Relaxed structures from a DFT study of As(OEt)3 adsorbed on bare Cu(111)

They can include metastable forms and reference structures, such as a clean host or a free molecule. Learned potentials proposed many of the starting structures, and made any amorphous part.

A slab (AsC6Cu108H15O3), relaxed in r2SCAN+rVV10 with the first 54 atoms held:
133
Lattice="13.0813 0 0 -6.5407 11.3288 0 0 0 30" pbc="T T F"
Cu 2.907 0 5
Cu 7.267 0 5
Cu 11.628 0 5
Cu 0.727 1.259 5
Cu 5.087 1.259 5
Cu 9.448 1.259 5
Cu -1.454 2.518 5
Cu 2.907 2.518 5
Cu 7.267 2.518 5
Cu 0.727 3.776 5
Cu 5.087 3.776 5
Cu 9.448 3.776 5
Cu -1.454 5.035 5
Cu 2.907 5.035 5
Cu 7.267 5.035 5
Cu -3.634 6.294 5
Cu 0.727 6.294 5
Cu 5.087 6.294 5
Cu -1.454 7.553 5
Cu 2.907 7.553 5
Cu 7.267 7.553 5
Cu -3.634 8.811 5
Cu 0.727 8.811 5
Cu 5.087 8.811 5
Cu -5.814 10.07 5
Cu -1.454 10.07 5
Cu 2.907 10.07 5
Cu 1.454 0 7.056
Cu 5.814 0 7.056
Cu 10.174 0 7.056
Cu -0.727 1.259 7.056
Cu 3.634 1.259 7.056
Cu 7.994 1.259 7.056
Cu 1.454 2.518 7.056
Cu 5.814 2.518 7.056
Cu 10.174 2.518 7.056
Cu -0.727 3.776 7.056
Cu 3.634 3.776 7.056
Cu 7.994 3.776 7.056
Cu -2.907 5.035 7.056
Cu 1.454 5.035 7.056
Cu 5.814 5.035 7.056
Cu -0.727 6.294 7.056
Cu 3.634 6.294 7.056
Cu 7.994 6.294 7.056
Cu -2.907 7.553 7.056
Cu 1.454 7.553 7.056
Cu 5.814 7.553 7.056
Cu -5.087 8.811 7.056
Cu -0.727 8.811 7.056
Cu 3.634 8.811 7.056
Cu -2.907 10.07 7.056
Cu 1.454 10.07 7.056
Cu 5.814 10.07 7.056
Cu 2.17 1.248 9.098
Cu 6.531 1.245 9.097
Cu 10.888 1.239 9.092
Cu -0.012 2.502 9.092
Cu 4.354 2.507 9.098
Cu 8.711 2.496 9.092
Cu 2.174 3.768 9.095
Cu 6.535 3.761 9.098
Cu 10.898 3.768 9.119
Cu -0.016 5.032 9.135
Cu 4.359 5.023 9.096
Cu 8.714 5.019 9.096
Cu -2.18 6.269 9.124
Cu 2.169 6.281 9.111
Cu 6.538 6.282 9.098
Cu -0.002 7.536 9.108
Cu 4.361 7.539 9.094
Cu 8.716 7.542 9.096
Cu -2.19 8.802 9.093
Cu 2.175 8.797 9.099
Cu 6.535 8.8 9.098
Cu -4.37 10.061 9.098
Cu -0.011 10.061 9.094
Cu 4.353 10.056 9.099
Cu -2.191 11.321 9.097
Cu 2.171 11.312 9.099
Cu 6.53 11.314 9.097
Cu 0.716 1.23 11.136
Cu 5.076 1.24 11.14
Cu 9.433 1.236 11.141
Cu 2.905 2.488 11.135
Cu 7.25 2.493 11.139
Cu 11.612 2.467 11.122
Cu 0.732 3.728 11.107
Cu 9.406 3.738 11.123
Cu 5.081 3.752 11.14
Cu 2.918 5.005 11.132
Cu 7.247 5.013 11.136
Cu 5.083 6.275 11.136
Cu 9.407 6.281 11.125
Cu 7.251 7.538 11.139
Cu -1.48 7.561 11.119
Cu 2.929 7.555 11.131
Cu -3.653 8.799 11.136
Cu 0.729 8.828 11.123
Cu 5.085 8.798 11.14
Cu -1.469 10.064 11.131
Cu 2.904 10.061 11.142
Cu 7.257 10.053 11.139
Cu -3.646 11.31 11.14
Cu 0.716 11.32 11.14
Cu 5.077 11.304 11.142
Cu -1.509 4.988 11.217
Cu 0.754 6.299 11.172
O -1.149 5.034 13.388
As 0.213 6.199 13.426
H 2.691 4.877 13.597
H 0.643 8.956 13.626
H 9.247 5.2 13.682
H 0.958 3.081 13.877
H -1.641 9.878 13.923
O -0.649 7.46 14.307
H 2.525 2.566 14.501
H -2.087 3.618 14.505
C 0.051 8.701 14.522
C -1.935 4.699 14.562
C 2.219 4.689 14.577
C 9.837 5.446 14.571
H -3.077 6.523 14.591
C 1.705 3.271 14.655
O 1.171 5.647 14.812
C -0.974 9.774 14.784
H -0.477 10.732 14.948
H 2.974 4.889 15.341
H -1.333 4.921 15.447
H 9.254 5.161 15.449
H 0.743 8.577 15.36
H 1.25 3.076 15.628
H -1.575 9.531 15.662

A slab (AsC6Cu108H15O3), relaxed in r2SCAN+rVV10 with the first 54 atoms held:
133
Lattice="13.0813 0 0 -6.5407 11.3288 0 0 0 30" pbc="T T F"
Cu 2.907 0 5
Cu 7.267 0 5
Cu 11.628 0 5
Cu 0.727 1.259 5
Cu 5.087 1.259 5
Cu 9.448 1.259 5
Cu -1.454 2.518 5
Cu 2.907 2.518 5
Cu 7.267 2.518 5
Cu 0.727 3.776 5
Cu 5.087 3.776 5
Cu 9.448 3.776 5
Cu -1.454 5.035 5
Cu 2.907 5.035 5
Cu 7.267 5.035 5
Cu -3.634 6.294 5
Cu 0.727 6.294 5
Cu 5.087 6.294 5
Cu -1.454 7.553 5
Cu 2.907 7.553 5
Cu 7.267 7.553 5
Cu -3.634 8.811 5
Cu 0.727 8.811 5
Cu 5.087 8.811 5
Cu -5.814 10.07 5
Cu -1.454 10.07 5
Cu 2.907 10.07 5
Cu 1.454 0 7.056
Cu 5.814 0 7.056
Cu 10.174 0 7.056
Cu -0.727 1.259 7.056
Cu 3.634 1.259 7.056
Cu 7.994 1.259 7.056
Cu 1.454 2.518 7.056
Cu 5.814 2.518 7.056
Cu 10.174 2.518 7.056
Cu -0.727 3.776 7.056
Cu 3.634 3.776 7.056
Cu 7.994 3.776 7.056
Cu -2.907 5.035 7.056
Cu 1.454 5.035 7.056
Cu 5.814 5.035 7.056
Cu -0.727 6.294 7.056
Cu 3.634 6.294 7.056
Cu 7.994 6.294 7.056
Cu -2.907 7.553 7.056
Cu 1.454 7.553 7.056
Cu 5.814 7.553 7.056
Cu -5.087 8.811 7.056
Cu -0.727 8.811 7.056
Cu 3.634 8.811 7.056
Cu -2.907 10.07 7.056
Cu 1.454 10.07 7.056
Cu 5.814 10.07 7.056
Cu 6.533 1.243 9.099
Cu 10.887 1.239 9.092
Cu 2.17 1.251 9.097
Cu -0.011 2.504 9.098
Cu 4.355 2.506 9.098
Cu 8.711 2.497 9.095
Cu 2.178 3.765 9.092
Cu 6.537 3.76 9.099
Cu 10.896 3.768 9.111
Cu -0.013 5.021 9.108
Cu 4.361 5.022 9.096
Cu 8.716 5.018 9.094
Cu -2.177 6.284 9.136
Cu 2.177 6.282 9.093
Cu 6.537 6.28 9.098
Cu -0.02 7.54 9.126
Cu 4.357 7.539 9.098
Cu 8.713 7.541 9.093
Cu -2.185 8.792 9.118
Cu 2.174 8.796 9.095
Cu 6.532 8.8 9.099
Cu -4.37 10.064 9.093
Cu -0.007 10.059 9.096
Cu 4.351 10.054 9.098
Cu -2.191 11.32 9.093
Cu 2.17 11.31 9.098
Cu 6.53 11.316 9.098
Cu 0.72 1.229 11.139
Cu 5.079 1.248 11.14
Cu 9.433 1.233 11.137
Cu 2.906 2.493 11.138
Cu 7.252 2.494 11.142
Cu 11.618 2.462 11.126
Cu 0.74 3.728 11.12
Cu 9.415 3.745 11.128
Cu 5.079 3.756 11.14
Cu 2.912 5.013 11.125
Cu 7.244 5.013 11.139
Cu 0.749 6.28 11.121
Cu 5.077 6.275 11.138
Cu 9.401 6.272 11.115
Cu 2.905 7.54 11.136
Cu 7.246 7.536 11.14
Cu -3.671 8.808 11.117
Cu 0.736 8.816 11.131
Cu 5.075 8.791 11.139
Cu -1.459 10.085 11.124
Cu 2.901 10.054 11.144
Cu 7.25 10.053 11.14
Cu -3.647 11.316 11.132
Cu 0.72 11.317 11.145
Cu 5.074 11.299 11.139
Cu -1.464 4.974 11.169
Cu -1.465 7.586 11.218
As -1.223 5.524 13.403
O -1.643 7.266 13.422
H 1.039 3.844 13.601
H 9.418 4.237 13.649
H -2.144 9.88 13.651
H 2.952 5.405 13.866
H 11.01 2.331 13.979
O 0.351 5.731 14.177
H -0.196 8.45 14.313
C 1.087 4.528 14.467
C -1.223 8.132 14.513
H 9.413 1.948 14.625
C 9.878 4.044 14.632
C -2.174 9.299 14.579
C 2.517 4.913 14.741
H -3.199 8.96 14.738
C 10.284 2.596 14.755
O -2.071 4.912 14.837
H 3.109 4.022 14.96
H 0.624 4.024 15.321
H 9.144 4.328 15.39
H -1.236 7.549 15.436
H -1.889 9.962 15.399
H 2.579 5.597 15.588
H 10.729 2.399 15.731

A slab (AsC6Cu108H15O3), relaxed in r2SCAN+rVV10 with the first 54 atoms held:
133
Lattice="13.0813 0 0 -6.5407 11.3288 0 0 0 30" pbc="T T F"
Cu 2.907 0 5
Cu 7.267 0 5
Cu 11.628 0 5
Cu 0.727 1.259 5
Cu 5.087 1.259 5
Cu 9.448 1.259 5
Cu -1.454 2.518 5
Cu 2.907 2.518 5
Cu 7.267 2.518 5
Cu 0.727 3.776 5
Cu 5.087 3.776 5
Cu 9.448 3.776 5
Cu -1.454 5.035 5
Cu 2.907 5.035 5
Cu 7.267 5.035 5
Cu -3.634 6.294 5
Cu 0.727 6.294 5
Cu 5.087 6.294 5
Cu -1.454 7.553 5
Cu 2.907 7.553 5
Cu 7.267 7.553 5
Cu -3.634 8.811 5
Cu 0.727 8.811 5
Cu 5.087 8.811 5
Cu -5.814 10.07 5
Cu -1.454 10.07 5
Cu 2.907 10.07 5
Cu 1.454 0 7.056
Cu 5.814 0 7.056
Cu 10.174 0 7.056
Cu -0.727 1.259 7.056
Cu 3.634 1.259 7.056
Cu 7.994 1.259 7.056
Cu 1.454 2.518 7.056
Cu 5.814 2.518 7.056
Cu 10.174 2.518 7.056
Cu -0.727 3.776 7.056
Cu 3.634 3.776 7.056
Cu 7.994 3.776 7.056
Cu -2.907 5.035 7.056
Cu 1.454 5.035 7.056
Cu 5.814 5.035 7.056
Cu -0.727 6.294 7.056
Cu 3.634 6.294 7.056
Cu 7.994 6.294 7.056
Cu -2.907 7.553 7.056
Cu 1.454 7.553 7.056
Cu 5.814 7.553 7.056
Cu -5.087 8.811 7.056
Cu -0.727 8.811 7.056
Cu 3.634 8.811 7.056
Cu -2.907 10.07 7.056
Cu 1.454 10.07 7.056
Cu 5.814 10.07 7.056
Cu 6.533 1.243 9.099
Cu 10.888 1.239 9.092
Cu 2.17 1.251 9.097
Cu -0.011 2.504 9.097
Cu 4.356 2.506 9.097
Cu 8.712 2.497 9.095
Cu 2.178 3.765 9.092
Cu 6.537 3.76 9.099
Cu 10.896 3.768 9.111
Cu -0.012 5.021 9.108
Cu 4.361 5.022 9.095
Cu 8.717 5.018 9.094
Cu -2.177 6.284 9.135
Cu 2.177 6.282 9.093
Cu 6.537 6.28 9.099
Cu -0.02 7.54 9.126
Cu 4.357 7.539 9.098
Cu 8.713 7.541 9.093
Cu -2.184 8.792 9.118
Cu 2.175 8.796 9.095
Cu 6.533 8.8 9.099
Cu -4.37 10.063 9.093
Cu -0.007 10.059 9.096
Cu 4.351 10.054 9.098
Cu -2.19 11.32 9.093
Cu 2.171 11.31 9.098
Cu 6.53 11.316 9.098
Cu 0.72 1.228 11.139
Cu 5.079 1.248 11.14
Cu 9.434 1.233 11.137
Cu 2.907 2.493 11.138
Cu 7.253 2.494 11.142
Cu 11.619 2.462 11.126
Cu 0.74 3.728 11.119
Cu 9.415 3.745 11.129
Cu 5.08 3.756 11.14
Cu 2.912 5.013 11.125
Cu 7.245 5.012 11.139
Cu 0.75 6.28 11.121
Cu 5.078 6.275 11.138
Cu 9.402 6.272 11.116
Cu 2.906 7.54 11.136
Cu 7.247 7.535 11.14
Cu -3.67 8.807 11.118
Cu 0.737 8.816 11.131
Cu 5.076 8.791 11.139
Cu -1.459 10.085 11.124
Cu 2.902 10.054 11.143
Cu 7.25 10.053 11.141
Cu -3.646 11.315 11.132
Cu 0.721 11.317 11.145
Cu 5.075 11.299 11.139
Cu -1.464 4.975 11.168
Cu -1.464 7.585 11.217
As -1.216 5.524 13.4
O -1.641 7.264 13.434
H 1.05 3.845 13.586
H 9.466 4.151 13.637
H -2.05 9.898 13.64
H 2.962 5.405 13.861
H 11.141 2.319 13.979
O 0.36 5.73 14.17
H -0.166 8.406 14.336
C 1.096 4.526 14.456
C -1.206 8.123 14.524
H 9.561 1.864 14.617
C 9.93 3.98 14.623
C -2.117 9.322 14.57
C 2.526 4.909 14.733
H -3.155 9.019 14.71
C 10.4 2.552 14.75
O -2.06 4.898 14.83
H 3.116 4.016 14.948
H 0.631 4.019 15.307
H 9.181 4.232 15.377
H -1.823 9.977 15.392
H -1.251 7.547 15.45
H 2.587 5.589 15.584
H 10.849 2.377 15.729

A slab (AsC6Cu108H15O3), relaxed in r2SCAN+rVV10 with the first 54 atoms held:
133
Lattice="13.0813 0 0 -6.5407 11.3288 0 0 0 30" pbc="T T F"
Cu 2.907 0 5
Cu 7.267 0 5
Cu 11.628 0 5
Cu 0.727 1.259 5
Cu 5.087 1.259 5
Cu 9.448 1.259 5
Cu -1.454 2.518 5
Cu 2.907 2.518 5
Cu 7.267 2.518 5
Cu 0.727 3.776 5
Cu 5.087 3.776 5
Cu 9.448 3.776 5
Cu -1.454 5.035 5
Cu 2.907 5.035 5
Cu 7.267 5.035 5
Cu -3.634 6.294 5
Cu 0.727 6.294 5
Cu 5.087 6.294 5
Cu -1.454 7.553 5
Cu 2.907 7.553 5
Cu 7.267 7.553 5
Cu -3.634 8.811 5
Cu 0.727 8.811 5
Cu 5.087 8.811 5
Cu -5.814 10.07 5
Cu -1.454 10.07 5
Cu 2.907 10.07 5
Cu 1.454 0 7.056
Cu 5.814 0 7.056
Cu 10.174 0 7.056
Cu -0.727 1.259 7.056
Cu 3.634 1.259 7.056
Cu 7.994 1.259 7.056
Cu 1.454 2.518 7.056
Cu 5.814 2.518 7.056
Cu 10.174 2.518 7.056
Cu -0.727 3.776 7.056
Cu 3.634 3.776 7.056
Cu 7.994 3.776 7.056
Cu -2.907 5.035 7.056
Cu 1.454 5.035 7.056
Cu 5.814 5.035 7.056
Cu -0.727 6.294 7.056
Cu 3.634 6.294 7.056
Cu 7.994 6.294 7.056
Cu -2.907 7.553 7.056
Cu 1.454 7.553 7.056
Cu 5.814 7.553 7.056
Cu -5.087 8.811 7.056
Cu -0.727 8.811 7.056
Cu 3.634 8.811 7.056
Cu -2.907 10.07 7.056
Cu 1.454 10.07 7.056
Cu 5.814 10.07 7.056
Cu 2.171 1.246 9.096
Cu 6.533 1.248 9.098
Cu 10.891 1.239 9.093
Cu -0.004 2.511 9.12
Cu 4.356 2.508 9.095
Cu 8.713 2.5 9.097
Cu 2.162 3.764 9.12
Cu 6.538 3.763 9.098
Cu 10.893 3.759 9.095
Cu 0.003 5.016 9.135
Cu 4.358 5.022 9.092
Cu 8.715 5.021 9.098
Cu -2.183 6.282 9.098
Cu 2.163 6.282 9.11
Cu 6.538 6.28 9.098
Cu -0.006 7.537 9.106
Cu 4.358 7.538 9.094
Cu 8.714 7.542 9.098
Cu -2.192 8.807 9.092
Cu 2.171 8.797 9.101
Cu 6.533 8.797 9.097
Cu -4.371 10.06 9.098
Cu -0.012 10.064 9.093
Cu 4.35 10.052 9.097
Cu -2.19 11.321 9.098
Cu 2.171 11.314 9.098
Cu 6.527 11.312 9.093
Cu 0.72 1.205 11.123
Cu 5.084 1.238 11.141
Cu 9.432 1.236 11.141
Cu 2.92 2.474 11.124
Cu 7.258 2.499 11.138
Cu 11.597 2.482 11.124
Cu 5.084 3.755 11.136
Cu 9.426 3.752 11.137
Cu -1.499 5.011 11.12
Cu 2.927 5.02 11.114
Cu 7.256 5.015 11.14
Cu 5.088 6.277 11.136
Cu 9.422 6.278 11.132
Cu 7.254 7.534 11.14
Cu -1.49 7.558 11.121
Cu 2.917 7.55 11.129
Cu -3.654 8.797 11.138
Cu 0.717 8.831 11.127
Cu 5.081 8.795 11.14
Cu 7.254 10.043 11.139
Cu -1.468 10.06 11.136
Cu 2.901 10.06 11.14
Cu -3.643 11.303 11.142
Cu 0.717 11.32 11.14
Cu 5.074 11.302 11.135
Cu 0.724 3.705 11.216
Cu 0.716 6.321 11.166
O 0.918 4.06 13.408
As 0.49 5.796 13.411
H 2.937 7.098 13.594
H -1.753 7.467 13.636
H -0.447 1.732 13.68
H 9.424 5.902 13.911
H 1.357 9.001 13.992
O -1.056 5.591 14.24
H -1.334 3.019 14.522
C -1.8 6.795 14.511
C -0.445 2.388 14.557
H 1.708 2.603 14.587
C 0.809 3.224 14.593
C 2.506 7.28 14.592
H 2.972 9.376 14.594
C 2.105 8.727 14.743
C -3.23 6.406 14.783
O 1.377 6.413 14.818
H -3.827 7.296 14.989
H 3.261 6.987 15.325
H -0.493 1.757 15.448
H -1.344 7.312 15.361
H 0.84 3.874 15.471
H -3.292 5.731 15.638
H 1.689 8.913 15.734

A slab (AsC6Cu108H15O3), relaxed in r2SCAN+rVV10 with the first 54 atoms held:
133
Lattice="13.0813 0 0 -6.5407 11.3288 0 0 0 30" pbc="T T F"
Cu 2.907 0 5
Cu 7.267 0 5
Cu 11.628 0 5
Cu 0.727 1.259 5
Cu 5.087 1.259 5
Cu 9.448 1.259 5
Cu -1.454 2.518 5
Cu 2.907 2.518 5
Cu 7.267 2.518 5
Cu 0.727 3.776 5
Cu 5.087 3.776 5
Cu 9.448 3.776 5
Cu -1.454 5.035 5
Cu 2.907 5.035 5
Cu 7.267 5.035 5
Cu -3.634 6.294 5
Cu 0.727 6.294 5
Cu 5.087 6.294 5
Cu -1.454 7.553 5
Cu 2.907 7.553 5
Cu 7.267 7.553 5
Cu -3.634 8.811 5
Cu 0.727 8.811 5
Cu 5.087 8.811 5
Cu -5.814 10.07 5
Cu -1.454 10.07 5
Cu 2.907 10.07 5
Cu 1.454 0 7.056
Cu 5.814 0 7.056
Cu 10.174 0 7.056
Cu -0.727 1.259 7.056
Cu 3.634 1.259 7.056
Cu 7.994 1.259 7.056
Cu 1.454 2.518 7.056
Cu 5.814 2.518 7.056
Cu 10.174 2.518 7.056
Cu -0.727 3.776 7.056
Cu 3.634 3.776 7.056
Cu 7.994 3.776 7.056
Cu -2.907 5.035 7.056
Cu 1.454 5.035 7.056
Cu 5.814 5.035 7.056
Cu -0.727 6.294 7.056
Cu 3.634 6.294 7.056
Cu 7.994 6.294 7.056
Cu -2.907 7.553 7.056
Cu 1.454 7.553 7.056
Cu 5.814 7.553 7.056
Cu -5.087 8.811 7.056
Cu -0.727 8.811 7.056
Cu 3.634 8.811 7.056
Cu -2.907 10.07 7.056
Cu 1.454 10.07 7.056
Cu 5.814 10.07 7.056
Cu 6.541 1.235 9.117
Cu 10.9 1.244 9.088
Cu 2.171 1.252 9.088
Cu -0.008 2.504 9.097
Cu 4.351 2.509 9.09
Cu 8.713 2.509 9.088
Cu 2.17 3.767 9.096
Cu 6.53 3.767 9.092
Cu 10.891 3.759 9.096
Cu -0.013 5.017 9.087
Cu 4.353 5.025 9.098
Cu 8.711 5.02 9.097
Cu -2.191 6.277 9.089
Cu 2.176 6.279 9.088
Cu 6.533 6.28 9.099
Cu 4.358 7.541 9.092
Cu 8.713 7.533 9.091
Cu -0.004 7.55 9.114
Cu -2.181 8.81 9.117
Cu 2.159 8.797 9.116
Cu 6.536 8.797 9.098
Cu -4.371 10.054 9.088
Cu 4.357 10.057 9.089
Cu -2.181 11.306 9.113
Cu 2.161 11.315 9.114
Cu 6.538 11.316 9.096
Cu -0.007 10.057 9.179
Cu 0.708 1.242 11.141
Cu 5.065 1.265 11.109
Cu 9.462 1.265 11.101
Cu 2.889 2.503 11.131
Cu 7.262 2.528 11.119
Cu 11.622 2.502 11.142
Cu 0.715 3.751 11.14
Cu 5.076 3.764 11.137
Cu 9.44 3.764 11.141
Cu -1.466 5.008 11.133
Cu 2.9 5.009 11.139
Cu 7.257 5.021 11.141
Cu 0.724 6.24 11.1
Cu 5.081 6.271 11.14
Cu 9.431 6.27 11.138
Cu -1.481 7.51 11.109
Cu 2.919 7.514 11.117
Cu 7.253 7.53 11.14
Cu -3.672 8.781 11.118
Cu 5.083 8.789 11.137
Cu 2.924 10.048 11.109
Cu 7.248 10.049 11.139
Cu -3.679 11.319 11.1
Cu 5.083 11.313 11.132
Cu 7.278 0.008 11.224
Cu 0.728 8.761 11.222
Cu -1.497 10.057 11.222
H 8.712 1.502 13.54
H 1.317 6.775 13.53
O 0.676 8.698 13.504
O -1.525 10.133 13.502
H -3.51 10.548 13.529
O 0.816 11.323 13.508
H 4.295 1.397 13.651
H -1.199 6.77 13.669
H 3.421 10.646 13.652
C 8.412 0.699 14.221
C 0.774 7.434 14.217
C -2.666 10.69 14.213
As -0.012 10.05 14.453
C 4.063 0.82 14.552
C -0.578 6.863 14.566
C 3.038 11.131 14.556
H 10.389 0.393 14.988
H 3.143 1.224 14.981
H -0.461 5.866 14.996
H 7.979 1.162 15.114
H 1.4 7.58 15.103
H -2.853 10.081 15.104
H 4.869 0.971 15.276
H -1.111 7.484 15.292
H 2.765 10.353 15.275

A slab (AsC6Cu108H15O3), relaxed in r2SCAN+rVV10 with the first 54 atoms held:
133
Lattice="13.0813 0 0 -6.5407 11.3288 0 0 0 30" pbc="T T F"
Cu 2.907 0 5
Cu 7.267 0 5
Cu 11.628 0 5
Cu 0.727 1.259 5
Cu 5.087 1.259 5
Cu 9.448 1.259 5
Cu -1.454 2.518 5
Cu 2.907 2.518 5
Cu 7.267 2.518 5
Cu 0.727 3.776 5
Cu 5.087 3.776 5
Cu 9.448 3.776 5
Cu -1.454 5.035 5
Cu 2.907 5.035 5
Cu 7.267 5.035 5
Cu -3.634 6.294 5
Cu 0.727 6.294 5
Cu 5.087 6.294 5
Cu -1.454 7.553 5
Cu 2.907 7.553 5
Cu 7.267 7.553 5
Cu -3.634 8.811 5
Cu 0.727 8.811 5
Cu 5.087 8.811 5
Cu -5.814 10.07 5
Cu -1.454 10.07 5
Cu 2.907 10.07 5
Cu 1.454 0 7.056
Cu 5.814 0 7.056
Cu 10.174 0 7.056
Cu -0.727 1.259 7.056
Cu 3.634 1.259 7.056
Cu 7.994 1.259 7.056
Cu 1.454 2.518 7.056
Cu 5.814 2.518 7.056
Cu 10.174 2.518 7.056
Cu -0.727 3.776 7.056
Cu 3.634 3.776 7.056
Cu 7.994 3.776 7.056
Cu -2.907 5.035 7.056
Cu 1.454 5.035 7.056
Cu 5.814 5.035 7.056
Cu -0.727 6.294 7.056
Cu 3.634 6.294 7.056
Cu 7.994 6.294 7.056
Cu -2.907 7.553 7.056
Cu 1.454 7.553 7.056
Cu 5.814 7.553 7.056
Cu -5.087 8.811 7.056
Cu -0.727 8.811 7.056
Cu 3.634 8.811 7.056
Cu -2.907 10.07 7.056
Cu 1.454 10.07 7.056
Cu 5.814 10.07 7.056
Cu 2.176 1.239 9.093
Cu 6.54 1.262 9.124
Cu 10.896 1.252 9.086
Cu -0.001 2.502 9.094
Cu 4.359 2.521 9.119
Cu 8.701 2.513 9.123
Cu 6.523 3.748 9.135
Cu 2.176 3.761 9.089
Cu 10.9 3.765 9.092
Cu -0.003 5.022 9.094
Cu 4.372 5.034 9.147
Cu 8.72 5.023 9.077
Cu -2.184 6.281 9.092
Cu 2.17 6.285 9.083
Cu 6.536 6.274 9.132
Cu -0.009 7.539 9.097
Cu 4.355 7.533 9.104
Cu 8.689 7.532 9.139
Cu -2.19 8.792 9.093
Cu 2.167 8.804 9.088
Cu 6.536 8.783 9.115
Cu -4.365 10.052 9.093
Cu -0.014 10.056 9.089
Cu 4.351 10.062 9.085
Cu -2.189 11.312 9.087
Cu 2.169 11.321 9.089
Cu 6.534 11.314 9.09
Cu 0.716 1.241 11.138
Cu 5.056 1.204 11.117
Cu 9.472 1.216 11.113
Cu 2.865 2.486 11.12
Cu 11.635 2.494 11.132
Cu 0.711 3.757 11.134
Cu 9.508 3.755 11.124
Cu -1.443 5.018 11.139
Cu 2.843 5.035 11.106
Cu 7.349 4.964 11.099
Cu -3.602 6.276 11.133
Cu 0.702 6.281 11.14
Cu -1.46 7.536 11.137
Cu 2.851 7.55 11.116
Cu -3.632 8.802 11.138
Cu 0.702 8.79 11.137
Cu 5.039 8.86 11.101
Cu -1.471 10.041 11.136
Cu -5.814 10.076 11.12
Cu 2.883 10.052 11.126
Cu -3.647 11.306 11.138
Cu 0.713 11.271 11.116
Cu 5.086 11.324 11.132
Cu 7.28 2.423 11.235
Cu 5.024 3.747 11.211
Cu 5.019 6.317 11.195
Cu 7.29 7.556 11.238
O 6.11 6.949 12.75
O 5.233 4.003 13.246
O 7.554 2.72 13.285
As 7.027 4.52 13.375
H 5.13 8.659 13.429
H 8.104 0.103 13.587
H 2.783 3.03 13.661
H 3.739 5.35 13.73
C 5.738 7.819 13.817
H 7.57 8.947 13.833
H 6.088 1.495 14.083
C 4.266 4.501 14.187
C 7.093 1.851 14.338
C 8.055 0.703 14.504
H 5.097 7.264 14.512
C 6.961 8.355 14.525
C 3.304 3.398 14.552
H 9.06 1.064 14.728
H 7.575 7.535 14.902
H 3.826 2.559 15.016
H 4.804 4.868 15.069
H 2.55 3.775 15.246
H 7.722 0.048 15.312
H 7.022 2.443 15.259
H 6.674 8.994 15.363

The free adsorbate (AsC6H15O3), relaxed in r2SCAN+rVV10:
25
AsC6H15O3
As 0.509 0.078 -1.333
C 1.955 -2.724 0.258
C 2.494 -1.346 -0.068
O 1.496 -0.338 0.111
H 1.557 -2.742 1.274
H 1.153 -2.999 -0.429
H 2.747 -3.471 0.183
H 2.888 -1.323 -1.094
H 3.319 -1.084 0.6
C -0.547 3.58 0.404
C 0.409 2.524 -0.098
O -0.361 1.378 -0.482
H -1.112 3.203 1.256
H 0.003 4.469 0.718
H -1.251 3.864 -0.379
H 1.123 2.238 0.68
H 0.98 2.902 -0.957
C -2.889 -0.734 -0.083
C -1.497 -1.317 0
O -0.794 -1.108 -1.239
H -2.838 0.346 -0.211
H -3.434 -1.162 -0.925
H -3.442 -0.953 0.833
H -0.935 -0.879 0.829
H -1.533 -2.4 0.151
